Relaxed surfaces of Zr5N6 (C2/m)

Miller indices refer to the conventional cell with roughly a = 5.6 Å, b = 9.7 Å, c = 5.6 Å, beta = 109.3°. A slab's termination, or an adsorbate's site, needn't be the most stable one. Unless it was free, the lattice is the bulk crystal's, which may come from another functional.

A (021) slab (18 N and 15 Zr atoms), relaxed in RPBE:
33
Lattice="5.6295 0 0 0.9543 7.1849 0 0 0 25.1002" pbc="T T F"
N 2.579 2.437 7.683
Zr 1.682 0.614 7.969
N 1.786 5.682 8.186
Zr 1.057 3.615 8.493
N 5.585 1.457 8.578
Zr 5.755 6.57 9.2
N 4.784 4.518 9.312
Zr 3.812 2.435 9.451
N 2.854 0.351 9.718
Zr 2.914 5.534 10.127
N 1.933 3.537 10.404
N 0.937 6.397 11.093
Zr 5.598 4.345 11.457
N 4.593 2.334 11.652
Zr 3.749 0.291 12.017
N 3.719 5.357 12.188
Zr 2.815 3.294 12.55
N 1.91 1.231 12.912
Zr 1.881 6.297 13.083
N 1.036 4.254 13.448
Zr 5.661 2.244 13.643
N 4.693 0.192 14.007
N 3.696 3.052 14.696
Zr 2.715 1.055 14.973
N 2.776 6.238 15.382
Zr 1.818 4.154 15.649
N 0.846 2.07 15.788
Zr 5.504 0.018 15.9
N 5.674 5.132 16.522
Zr 4.573 2.974 16.607
N 3.844 0.907 16.914
Zr 3.948 5.974 17.131
N 3.05 4.151 17.417

A (021) slab with H added as an adsorbate (1 H, 18 N and 15 Zr atoms), relaxed in RPBE with the first 22 atoms held:
34
Lattice="5.6295 0 0 0.9543 7.1849 0 0 0 25.1002" pbc="T T F"
N 2.579 2.437 6.433
Zr 1.682 0.614 6.719
N 1.786 5.682 6.936
Zr 1.057 3.615 7.243
N 5.585 1.457 7.328
Zr 5.755 6.57 7.95
N 4.784 4.518 8.062
Zr 3.812 2.435 8.201
N 2.854 0.351 8.468
Zr 2.914 5.534 8.877
N 1.933 3.537 9.154
N 0.937 6.397 9.843
Zr 5.598 4.345 10.207
N 4.593 2.334 10.402
Zr 3.749 0.291 10.767
N 3.719 5.357 10.938
Zr 2.815 3.294 11.3
N 1.91 1.231 11.662
Zr 1.881 6.297 11.833
N 1.036 4.254 12.198
Zr 5.661 2.244 12.393
N 4.693 0.192 12.757
N 3.696 3.064 13.457
Zr 2.679 1.068 13.743
N 2.781 6.213 14.129
Zr 1.76 4.161 14.304
N 0.839 2.06 14.562
Zr 5.496 0.017 14.653
N 5.653 5.1 15.249
Zr 4.611 2.965 15.317
N 3.8 0.884 15.696
Zr 3.953 6.001 15.856
N 3.029 4.145 16.385
H 2.414 3.689 17.064

A (021) slab with H added as an adsorbate (1 H, 18 N and 15 Zr atoms), relaxed in RPBE with the first 22 atoms held:
34
Lattice="5.6295 0 0 0.9543 7.1849 0 0 0 25.1002" pbc="T T F"
N 2.579 2.437 6.433
Zr 1.682 0.614 6.719
N 1.786 5.682 6.936
Zr 1.057 3.615 7.243
N 5.585 1.457 7.328
Zr 5.755 6.57 7.95
N 4.784 4.518 8.062
Zr 3.812 2.435 8.201
N 2.854 0.351 8.468
Zr 2.914 5.534 8.877
N 1.933 3.537 9.154
N 0.937 6.397 9.843
Zr 5.598 4.345 10.207
N 4.593 2.334 10.402
Zr 3.749 0.291 10.767
N 3.719 5.357 10.938
Zr 2.815 3.294 11.3
N 1.91 1.231 11.662
Zr 1.881 6.297 11.833
N 1.036 4.254 12.198
Zr 5.661 2.244 12.393
N 4.693 0.192 12.757
N 3.69 3.053 13.418
Zr 2.774 1.041 13.692
N 2.751 6.264 14.077
Zr 1.757 4.158 14.381
N 0.844 2.112 14.494
Zr 6.478 7.178 14.841
Zr 4.559 3.038 15.341
N 5.652 5.138 15.259
N 3.842 0.95 15.605
Zr 3.763 6.044 15.917
N 3.031 4.166 16.112
H 2.059 7.066 16.578
